Relaxed point defects in CaY3CuAu3Si4 (P63/mmc)

Each is one defect in a periodic cell, named by the atoms that it adds and removes. Nearby atoms may have rearranged, and its site needn't be the most stable one. Unless it was free, the lattice is the bulk crystal's, which may come from another functional.

One Cu vacancy (Au18Ca6Cu5Si24Y18), relaxed in r2SCAN:
71
Lattice="8.4313 0 -7.9596 -4.2156 7.3017 -7.9596 4.2156 7.3017 7.9596" pbc="T T T"
Ca 4.218 7.302 -11.942
Si 2.005 8.581 -9.951
Au 4.218 9.71 -9.957
Si 4.218 4.748 -9.948
Au 2.13 6.098 -9.949
Au 6.302 6.1 -9.942
Si 6.434 8.583 -9.949
Ca 8.429 0.001 -7.957
Y 2.116 3.648 -7.959
Y -0.002 7.31 -7.959
Ca 4.218 7.304 -7.957
Y 6.331 10.948 -7.965
Y 6.355 3.671 -7.927
Y 8.433 7.264 -7.927
Au 6.343 1.197 -5.97
Si 4.209 2.43 -5.97
Si 8.431 2.537 -5.97
Cu 0 4.868 -5.963
Au 4.208 4.895 -5.969
Si -2.003 6.021 -5.965
Si 2 6.026 -5.965
Si 6.413 6.033 -5.97
Au -2.127 8.499 -5.969
Au 2.135 8.503 -5.97
Au 6.297 8.512 -5.97
Si 0.006 9.732 -5.97
Si 8.431 9.743 -5.97
Si 4.213 9.858 -5.975
Cu 4.216 12.169 -5.977
Au 8.431 12.201 -5.97
Si 6.218 13.323 -5.975
Y 4.218 0.009 -3.98
Y 2.116 3.647 -3.974
Y 6.357 3.668 -4.013
Y 10.507 3.671 -4.013
Y -0.001 7.31 -3.974
Ca 4.215 7.299 -3.983
Y 8.43 7.264 -4.013
Y 2.099 10.95 -3.98
Y 6.33 10.947 -3.98
Y 10.532 10.948 -3.974
Si 2.211 1.279 -1.988
Au -0.003 2.408 -1.983
Cu 4.216 2.434 -1.99
Si 4.216 4.74 -1.99
Si 8.431 4.868 -2.037
Au 2.132 6.096 -1.983
Au 6.3 6.096 -1.997
Au 10.56 6.1 -1.997
Si 2.003 8.577 -1.988
Si 6.428 8.577 -1.992
Si 10.428 8.583 -1.99
Cu 0 9.735 -1.99
Au 4.216 9.71 -1.99
Cu 8.432 9.735 -1.99
Si -0.002 12.05 -1.992
Si 4.216 12.169 -1.99
Au 2.086 13.399 -1.99
Si 0 4.868 -1.942
Y 6.316 3.647 -0.005
Y 2.074 3.668 0.033
Ca 4.216 7.299 0.003
Y 8.432 7.31 -0.005
Y 2.101 10.947 0
Au 4.223 4.895 1.989
Si 2.018 6.033 1.99
Si 6.431 6.026 1.985
Au 2.135 8.512 1.991
Au 6.296 8.503 1.99
Si 4.218 9.858 1.995
Ca 4.214 7.304 3.977
